Relaxed surfaces of Cu2O (Pn-3m)

Miller indices refer to the conventional cell with roughly a = 4.2 Å. A slab's termination, or an adsorbate's site, needn't be the most stable one. Unless it was free, the lattice is the bulk crystal's, which may come from another functional.

A (111) slab with CO added as an adsorbate (1 C, 12 Cu and 7 O atoms), relaxed in r2SCAN with the first 6 atoms held:
20
Lattice="6.0043 0 0 3.0022 5.1999 0 0 0 20.2681" pbc="T T F"
O 8.577 4.937 5.854
Cu 1.083 0.481 6.542
Cu 2.575 3.245 6.491
Cu 4.186 0.679 6.555
Cu 4.919 3.139 6.744
O 2.583 1.479 7.053
O 6.039 3.366 8.255
Cu 2.842 1.558 8.9
Cu 7.507 4.259 8.922
Cu 5.996 1.652 8.955
Cu 4.561 4.238 9.015
O 3.014 5.109 9.592
O 3.022 1.622 10.75
Cu 1.482 2.526 11.249
Cu 4.567 2.537 11.21
Cu 6.021 5.029 11.232
Cu 3.029 4.926 11.435
O 6.023 3.352 11.927
C 3.054 4.914 13.208
O 3.069 4.857 14.339

A (111) slab with CO added as an adsorbate (1 C, 12 Cu and 7 O atoms), relaxed in r2SCAN with the first 6 atoms held:
20
Lattice="6.0043 0 0 3.0022 5.1999 0 0 0 20.2681" pbc="T T F"
O 8.577 4.937 5.854
Cu 1.083 0.481 6.542
Cu 2.575 3.245 6.491
Cu 4.186 0.679 6.555
Cu 4.919 3.139 6.744
O 2.583 1.479 7.053
O 6.033 3.357 8.257
Cu 2.828 1.555 8.901
Cu 5.983 1.641 8.946
Cu 7.502 4.243 8.924
Cu 4.559 4.235 9.019
O 3.002 5.1 9.588
O 3.005 1.618 10.751
Cu 4.548 2.531 11.212
Cu 6.011 5.026 11.237
Cu 1.471 2.53 11.252
Cu 3.018 4.936 11.432
O 6.003 3.347 11.924
C 3.049 4.977 13.204
O 3.069 4.964 14.338

A (111) slab with H2O added as an adsorbate (12 Cu, 2 H and 7 O atoms), relaxed in r2SCAN with the first 6 atoms held:
21
Lattice="6.0043 0 0 3.0022 5.1999 0 0 0 20.2681" pbc="T T F"
O 8.577 4.937 5.854
Cu 1.083 0.481 6.542
Cu 2.575 3.245 6.491
Cu 4.186 0.679 6.555
Cu 4.919 3.139 6.744
O 2.583 1.479 7.053
O 5.992 3.322 8.31
Cu 2.815 1.536 8.886
Cu 5.967 1.619 9.027
Cu 7.472 4.206 8.985
Cu 4.526 4.189 9.072
O 2.989 5.069 9.626
O 2.959 1.562 10.72
Cu 7.423 2.461 11.195
Cu 5.963 4.987 11.207
Cu 4.448 2.433 11.347
Cu 8.675 4.843 11.431
O 5.95 3.294 12.052
H 6.258 3.448 12.961
O 8.125 4.483 13.116
H 2.779 4.672 13.79

A (111) slab with H2O added as an adsorbate (12 Cu, 2 H and 7 O atoms), relaxed in r2SCAN with the first 6 atoms held:
21
Lattice="6.0043 0 0 3.0022 5.1999 0 0 0 20.2681" pbc="T T F"
O 8.577 4.937 5.854
Cu 1.083 0.481 6.542
Cu 2.575 3.245 6.491
Cu 4.186 0.679 6.555
Cu 4.919 3.139 6.744
O 2.583 1.479 7.053
O 6.017 3.353 8.273
Cu 2.827 1.552 8.9
Cu 7.495 4.241 8.93
Cu 5.969 1.637 8.964
Cu 4.538 4.22 9.029
O 2.999 5.098 9.6
O 2.982 1.603 10.749
Cu 7.379 2.441 11.177
Cu 5.931 5 11.199
Cu 4.533 2.505 11.267
Cu 8.698 4.883 11.406
O 5.995 3.344 12.006
H 7.339 4.014 13.085
O 8.192 4.498 13.251
H 2.798 3.85 13.625

A (111) slab (12 Cu and 6 O atoms), relaxed in r2SCAN with the first 6 atoms held:
18
Lattice="6.0043 0 0 3.0022 5.1999 0 0 0 20.2681" pbc="T T F"
O 8.577 4.937 5.854
Cu 1.083 0.481 6.542
Cu 2.575 3.245 6.491
Cu 4.186 0.679 6.555
Cu 4.919 3.139 6.744
O 2.583 1.479 7.053
O 5.999 3.325 8.281
Cu 7.483 4.265 8.832
Cu 2.782 1.372 8.92
Cu 5.942 1.605 8.939
Cu 4.494 4.161 9.02
O 2.981 5.084 9.574
O 2.885 1.174 10.789
Cu 2.604 4.042 11.101
Cu 4.373 2.178 11.263
Cu 5.996 4.578 11.295
Cu 1.357 2.06 11.355
O 5.885 2.895 11.969
